Relaxed structures from a DFT study of Al(CH3)3Cl adsorbed on Mo(111)

They can include metastable forms and reference structures, such as a clean host or a free molecule. Learned potentials proposed many of the starting structures, and made any amorphous part.

A slab (AlC3ClH9Mo84), relaxed in rev-vdW-DF2 with the first 42 atoms held:
98
Lattice="11.7814 0 0 -5.8907 10.203 0 0 0 27.5" pbc="T T F"
Mo 9.257 0.486 6
Mo 1.683 1.943 6
Mo 5.891 3.401 6
Mo -1.683 4.859 6
Mo 2.525 6.316 6
Mo 6.732 7.774 6
Mo -0.841 9.231 6
Mo 6.732 0.972 6.909
Mo -0.841 2.429 6.909
Mo 3.366 3.887 6.909
Mo 7.574 5.344 6.909
Mo 0 6.802 6.909
Mo 4.208 8.26 6.909
Mo -3.366 9.717 6.909
Mo 0 0 7.818
Mo 4.208 1.458 7.818
Mo 8.415 2.915 7.818
Mo 0.842 4.373 7.818
Mo 5.049 5.83 7.818
Mo -2.525 7.288 7.818
Mo 1.683 8.745 7.818
Mo 9.257 0.486 8.727
Mo 1.683 1.943 8.727
Mo 5.891 3.401 8.727
Mo -1.683 4.859 8.727
Mo 2.525 6.316 8.727
Mo 6.732 7.774 8.727
Mo -0.841 9.231 8.727
Mo 6.732 0.972 9.636
Mo -0.841 2.429 9.636
Mo 3.366 3.887 9.636
Mo 7.574 5.344 9.636
Mo 0 6.802 9.636
Mo 4.208 8.26 9.636
Mo -3.366 9.717 9.636
Mo 0 0 10.545
Mo 4.208 1.458 10.545
Mo 8.415 2.915 10.545
Mo 0.842 4.373 10.545
Mo 5.049 5.83 10.545
Mo -2.525 7.288 10.545
Mo 1.683 8.745 10.545
Mo 9.258 0.487 11.457
Mo 1.691 1.939 11.465
Mo 5.885 3.403 11.471
Mo -1.686 4.863 11.464
Mo 2.534 6.32 11.467
Mo 6.734 7.767 11.47
Mo -0.847 9.233 11.471
Mo 6.731 0.967 12.395
Mo -0.839 2.425 12.387
Mo 3.359 3.884 12.405
Mo 7.569 5.34 12.401
Mo 0.002 6.792 12.399
Mo 4.207 8.255 12.395
Mo -3.367 9.713 12.401
Mo 0.831 4.37 13.224
Mo 4.214 1.458 13.301
Mo 8.412 2.915 13.254
Mo 5.043 5.834 13.298
Mo -2.522 7.285 13.301
Mo 1.673 8.739 13.256
Mo 5.89 10.201 13.253
Mo 9.251 0.474 14.177
Mo -1.693 4.835 14.246
Mo 1.673 1.941 14.251
Mo 5.912 3.413 14.274
Mo 2.481 6.298 14.256
Mo 6.729 7.805 14.276
Mo -0.819 9.216 14.271
Mo 6.739 0.963 15.033
Mo -0.837 2.436 15.023
Mo 3.325 3.889 15.024
Mo 7.579 5.344 15.024
Mo 0.002 6.766 15.031
Mo 4.196 8.259 15.028
Mo -3.372 9.722 15.021
Mo 4.214 1.451 15.736
Mo 5.04 5.844 15.733
Mo -2.535 7.287 15.739
Mo 8.414 2.891 15.839
Mo 1.677 8.758 15.847
Mo 5.865 10.198 15.843
Mo 0.799 4.338 15.871
Al 9.252 0.481 16.871
H 0.234 0.986 17.924
H 2.307 8.068 17.95
C 11.145 0.288 17.996
C 8.565 2.235 18.011
H 7.557 2.716 17.972
C 2.231 9.182 18.018
Cl 0.584 4.12 18.173
H 9.323 2.991 18.297
H 5.61 9.486 18.298
H 1.212 9.452 18.354
H 10.587 0.694 18.856
H 8.47 1.545 18.866
H 2.912 9.413 18.855

A slab (AlC3ClH9Mo84), relaxed in rev-vdW-DF2 with the first 42 atoms held:
98
Lattice="11.7814 0 0 -5.8907 10.203 0 0 0 27.5" pbc="T T F"
Mo 9.257 0.486 6
Mo 1.683 1.943 6
Mo 5.891 3.401 6
Mo -1.683 4.859 6
Mo 2.525 6.316 6
Mo 6.732 7.774 6
Mo -0.841 9.231 6
Mo 6.732 0.972 6.909
Mo -0.841 2.429 6.909
Mo 3.366 3.887 6.909
Mo 7.574 5.344 6.909
Mo 0 6.802 6.909
Mo 4.208 8.26 6.909
Mo -3.366 9.717 6.909
Mo 0 0 7.818
Mo 4.208 1.458 7.818
Mo 8.415 2.915 7.818
Mo 0.842 4.373 7.818
Mo 5.049 5.83 7.818
Mo -2.525 7.288 7.818
Mo 1.683 8.745 7.818
Mo 9.257 0.486 8.727
Mo 1.683 1.943 8.727
Mo 5.891 3.401 8.727
Mo -1.683 4.859 8.727
Mo 2.525 6.316 8.727
Mo 6.732 7.774 8.727
Mo -0.841 9.231 8.727
Mo 6.732 0.972 9.636
Mo -0.841 2.429 9.636
Mo 3.366 3.887 9.636
Mo 7.574 5.344 9.636
Mo 0 6.802 9.636
Mo 4.208 8.26 9.636
Mo -3.366 9.717 9.636
Mo 0 0 10.545
Mo 4.208 1.458 10.545
Mo 8.415 2.915 10.545
Mo 0.842 4.373 10.545
Mo 5.049 5.83 10.545
Mo -2.525 7.288 10.545
Mo 1.683 8.745 10.545
Mo 9.261 0.486 11.47
Mo 1.69 1.938 11.466
Mo 5.889 3.392 11.464
Mo -1.689 4.861 11.466
Mo 2.526 6.313 11.461
Mo 6.736 7.778 11.466
Mo -0.845 9.235 11.469
Mo 6.727 0.96 12.406
Mo -0.841 2.425 12.395
Mo 3.365 3.879 12.376
Mo 7.567 5.341 12.391
Mo 0.003 6.796 12.396
Mo 4.205 8.248 12.396
Mo -3.365 9.72 12.403
Mo 0.846 4.36 13.236
Mo 5.046 5.813 13.236
Mo 11.77 0 13.29
Mo 4.203 1.48 13.306
Mo 8.402 2.908 13.293
Mo -2.52 7.288 13.29
Mo 1.678 8.74 13.261
Mo -1.665 4.84 14.247
Mo 2.523 6.295 14.226
Mo 9.213 0.454 14.269
Mo 1.661 1.966 14.277
Mo 5.875 3.438 14.274
Mo 6.726 7.75 14.254
Mo -0.826 9.248 14.279
Mo 6.723 0.954 15.036
Mo -0.858 2.425 15.011
Mo 7.572 5.349 15.011
Mo 0.017 6.786 15.015
Mo 4.196 8.227 15.014
Mo -3.373 9.724 15.013
Mo 3.343 3.921 15.088
Mo 11.77 0.001 15.723
Mo 8.396 2.912 15.73
Mo -2.53 7.297 15.724
Mo 4.192 1.474 15.753
Mo 1.677 8.693 15.83
Mo 0.776 4.362 15.866
Mo 5.078 5.859 15.867
H -0.375 5.066 17.564
Al 2.888 5.214 17.608
H 5.552 7.116 17.577
C 0.622 4.735 17.982
C 4.973 6.236 17.985
Cl 2.052 7.638 18.017
H 0.537 3.675 18.298
H 5.692 5.451 18.293
H 0.767 5.36 18.872
H 4.468 6.628 18.876
C 3.213 4.276 19.341
H 2.586 3.376 19.436
H 4.263 3.957 19.437
H 2.99 4.92 20.209

A slab (AlC3ClH9Mo84), relaxed in rev-vdW-DF2 with the first 42 atoms held:
98
Lattice="11.7814 0 0 -5.8907 10.203 0 0 0 27.5" pbc="T T F"
Mo 9.257 0.486 6
Mo 1.683 1.943 6
Mo 5.891 3.401 6
Mo -1.683 4.859 6
Mo 2.525 6.316 6
Mo 6.732 7.774 6
Mo -0.841 9.231 6
Mo 6.732 0.972 6.909
Mo -0.841 2.429 6.909
Mo 3.366 3.887 6.909
Mo 7.574 5.344 6.909
Mo 0 6.802 6.909
Mo 4.208 8.26 6.909
Mo -3.366 9.717 6.909
Mo 0 0 7.818
Mo 4.208 1.458 7.818
Mo 8.415 2.915 7.818
Mo 0.842 4.373 7.818
Mo 5.049 5.83 7.818
Mo -2.525 7.288 7.818
Mo 1.683 8.745 7.818
Mo 9.257 0.486 8.727
Mo 1.683 1.943 8.727
Mo 5.891 3.401 8.727
Mo -1.683 4.859 8.727
Mo 2.525 6.316 8.727
Mo 6.732 7.774 8.727
Mo -0.841 9.231 8.727
Mo 6.732 0.972 9.636
Mo -0.841 2.429 9.636
Mo 3.366 3.887 9.636
Mo 7.574 5.344 9.636
Mo 0 6.802 9.636
Mo 4.208 8.26 9.636
Mo -3.366 9.717 9.636
Mo 0 0 10.545
Mo 4.208 1.458 10.545
Mo 8.415 2.915 10.545
Mo 0.842 4.373 10.545
Mo 5.049 5.83 10.545
Mo -2.525 7.288 10.545
Mo 1.683 8.745 10.545
Mo 9.256 0.486 11.469
Mo 1.679 1.942 11.464
Mo 5.896 3.402 11.464
Mo -1.69 4.86 11.464
Mo 2.524 6.318 11.468
Mo 6.738 7.779 11.465
Mo -0.838 9.224 11.464
Mo 6.727 0.966 12.4
Mo -0.843 2.428 12.397
Mo 3.365 3.88 12.397
Mo 7.568 5.344 12.396
Mo -0.002 6.794 12.4
Mo 4.207 8.251 12.402
Mo -3.364 9.715 12.4
Mo 4.204 1.453 13.236
Mo 8.413 2.913 13.293
Mo 0.835 4.372 13.254
Mo 5.046 5.832 13.255
Mo -2.527 7.289 13.294
Mo 1.678 8.745 13.296
Mo 5.884 10.199 13.294
Mo 5.879 3.393 14.25
Mo 9.248 0.482 14.294
Mo 1.681 1.941 14.252
Mo -1.672 4.857 14.28
Mo 2.518 6.305 14.263
Mo 6.714 7.759 14.279
Mo -0.857 9.252 14.279
Mo 6.694 0.982 15.026
Mo -0.829 2.438 15.023
Mo 3.365 3.863 15.003
Mo 7.552 5.339 15.018
Mo 0.002 6.787 15.025
Mo 4.204 8.228 15.028
Mo -3.361 9.737 15.025
Mo 8.418 2.909 15.733
Mo -2.535 7.285 15.734
Mo 1.669 8.749 15.735
Mo 5.873 10.184 15.735
Mo 4.192 1.458 15.838
Mo 0.789 4.36 15.809
Mo 5.075 5.836 15.807
H 1.695 3.24 17.4
H 5.015 4.383 17.393
H 1.605 5.088 17.777
H 3.931 5.884 17.752
C 1.579 4.046 18.175
C 4.605 5.095 18.161
Cl 4.067 1.748 18.31
H 0.656 3.882 18.749
H 5.427 5.55 18.732
Al 3.346 3.849 19.137
C 3.411 3.695 21.088
H 4.429 3.478 21.449
H 2.753 2.895 21.459
H 3.088 4.632 21.57

A slab (AlC3ClH9Mo84), relaxed in rev-vdW-DF2 with the first 42 atoms held:
98
Lattice="11.7814 0 0 -5.8907 10.203 0 0 0 27.5" pbc="T T F"
Mo 9.257 0.486 6
Mo 1.683 1.943 6
Mo 5.891 3.401 6
Mo -1.683 4.859 6
Mo 2.525 6.316 6
Mo 6.732 7.774 6
Mo -0.841 9.231 6
Mo 6.732 0.972 6.909
Mo -0.841 2.429 6.909
Mo 3.366 3.887 6.909
Mo 7.574 5.344 6.909
Mo 0 6.802 6.909
Mo 4.208 8.26 6.909
Mo -3.366 9.717 6.909
Mo 0 0 7.818
Mo 4.208 1.458 7.818
Mo 8.415 2.915 7.818
Mo 0.842 4.373 7.818
Mo 5.049 5.83 7.818
Mo -2.525 7.288 7.818
Mo 1.683 8.745 7.818
Mo 9.257 0.486 8.727
Mo 1.683 1.943 8.727
Mo 5.891 3.401 8.727
Mo -1.683 4.859 8.727
Mo 2.525 6.316 8.727
Mo 6.732 7.774 8.727
Mo -0.841 9.231 8.727
Mo 6.732 0.972 9.636
Mo -0.841 2.429 9.636
Mo 3.366 3.887 9.636
Mo 7.574 5.344 9.636
Mo 0 6.802 9.636
Mo 4.208 8.26 9.636
Mo -3.366 9.717 9.636
Mo 0 0 10.545
Mo 4.208 1.458 10.545
Mo 8.415 2.915 10.545
Mo 0.842 4.373 10.545
Mo 5.049 5.83 10.545
Mo -2.525 7.288 10.545
Mo 1.683 8.745 10.545
Mo 9.259 0.488 11.464
Mo 1.688 1.942 11.469
Mo 5.887 3.4 11.469
Mo -1.685 4.858 11.465
Mo 2.528 6.314 11.466
Mo 6.734 7.773 11.463
Mo -0.844 9.235 11.469
Mo 6.73 0.964 12.396
Mo -0.837 2.428 12.397
Mo 3.355 3.875 12.383
Mo 7.568 5.343 12.393
Mo 0.004 6.795 12.395
Mo 4.207 8.251 12.391
Mo -3.365 9.721 12.397
Mo 11.773 0.002 13.29
Mo 4.202 1.475 13.309
Mo 8.412 2.91 13.295
Mo 0.845 4.367 13.264
Mo 5.04 5.819 13.293
Mo -2.521 7.288 13.287
Mo 1.679 8.746 13.273
Mo 2.514 6.293 14.225
Mo 9.231 0.468 14.268
Mo 1.679 1.971 14.282
Mo 5.879 3.413 14.26
Mo -1.675 4.847 14.258
Mo 6.737 7.776 14.267
Mo -0.834 9.248 14.281
Mo 6.734 0.964 15.033
Mo -0.845 2.425 15.021
Mo 7.57 5.344 15.015
Mo 0.005 6.787 15.011
Mo 4.2 8.244 15.009
Mo -3.37 9.725 15.017
Mo 3.329 3.905 15.096
Mo 8.405 2.902 15.738
Mo -2.534 7.292 15.727
Mo 5.878 10.19 15.731
Mo 4.216 1.401 15.76
Mo 5.096 5.891 15.776
Mo 1.671 8.725 15.802
Mo 0.76 4.369 15.858
H 2.676 7.442 17.237
Cl 3.92 4.514 17.615
H -0.394 4.842 17.606
H 0.89 7.612 17.772
H 0.632 3.342 17.886
C 1.945 7.46 18.095
C 0.467 4.407 18.194
Al 2.06 5.568 18.736
H 2.246 8.235 18.815
H 0.002 4.292 19.191
C 2.589 5.225 20.595
H 2.705 4.15 20.803
H 3.547 5.711 20.838
H 1.838 5.617 21.3

A slab (AlC3ClH9Mo84), relaxed in rev-vdW-DF2 with the first 42 atoms held:
98
Lattice="11.7814 0 0 -5.8907 10.203 0 0 0 27.5" pbc="T T F"
Mo 9.257 0.486 6
Mo 1.683 1.943 6
Mo 5.891 3.401 6
Mo -1.683 4.859 6
Mo 2.525 6.316 6
Mo 6.732 7.774 6
Mo -0.841 9.231 6
Mo 6.732 0.972 6.909
Mo -0.841 2.429 6.909
Mo 3.366 3.887 6.909
Mo 7.574 5.344 6.909
Mo 0 6.802 6.909
Mo 4.208 8.26 6.909
Mo -3.366 9.717 6.909
Mo 0 0 7.818
Mo 4.208 1.458 7.818
Mo 8.415 2.915 7.818
Mo 0.842 4.373 7.818
Mo 5.049 5.83 7.818
Mo -2.525 7.288 7.818
Mo 1.683 8.745 7.818
Mo 9.257 0.486 8.727
Mo 1.683 1.943 8.727
Mo 5.891 3.401 8.727
Mo -1.683 4.859 8.727
Mo 2.525 6.316 8.727
Mo 6.732 7.774 8.727
Mo -0.841 9.231 8.727
Mo 6.732 0.972 9.636
Mo -0.841 2.429 9.636
Mo 3.366 3.887 9.636
Mo 7.574 5.344 9.636
Mo 0 6.802 9.636
Mo 4.208 8.26 9.636
Mo -3.366 9.717 9.636
Mo 0 0 10.545
Mo 4.208 1.458 10.545
Mo 8.415 2.915 10.545
Mo 0.842 4.373 10.545
Mo 5.049 5.83 10.545
Mo -2.525 7.288 10.545
Mo 1.683 8.745 10.545
Mo 9.257 0.483 11.47
Mo 1.684 1.943 11.467
Mo 5.888 3.401 11.464
Mo -1.683 4.861 11.466
Mo 2.524 6.321 11.468
Mo 6.731 7.774 11.463
Mo -0.838 9.229 11.472
Mo 6.734 0.967 12.396
Mo -0.842 2.43 12.394
Mo 3.359 3.885 12.394
Mo 7.575 5.343 12.392
Mo 0.008 6.793 12.383
Mo 4.198 8.254 12.396
Mo -3.368 9.707 12.395
Mo 11.772 0.003 13.285
Mo 4.206 1.459 13.296
Mo 8.411 2.913 13.274
Mo 0.838 4.38 13.264
Mo 5.044 5.824 13.291
Mo -2.518 7.286 13.296
Mo 1.661 8.734 13.31
Mo -1.67 4.858 14.227
Mo 9.223 0.486 14.278
Mo 1.679 1.958 14.258
Mo 5.909 3.392 14.268
Mo 2.491 6.3 14.276
Mo 6.716 7.777 14.269
Mo -0.859 9.214 14.26
Mo 6.726 0.976 15.033
Mo -0.843 2.438 15.013
Mo 3.358 3.89 15.02
Mo 7.58 5.346 15.011
Mo 4.186 8.252 15.016
Mo -3.376 9.714 15.018
Mo -0.009 6.759 15.094
Mo 4.21 1.456 15.736
Mo 5.048 5.829 15.733
Mo 5.873 10.193 15.725
Mo 8.42 2.915 15.806
Mo -2.617 7.3 15.778
Mo 1.709 8.784 15.761
Mo 0.867 4.304 15.858
H 9.037 4.425 17.222
H 1.013 3.051 17.587
Cl -0.835 6.967 17.61
H 9.75 2.79 17.798
H 1.822 4.671 17.912
C 9.366 3.791 18.095
C 0.966 4.006 18.192
Al -0.826 4.828 18.732
H 8.535 3.692 18.808
H 1.271 3.633 19.188
C -0.779 5.454 20.591
H -1.669 6.053 20.839
H 0.105 6.077 20.799
H -0.754 4.605 21.294
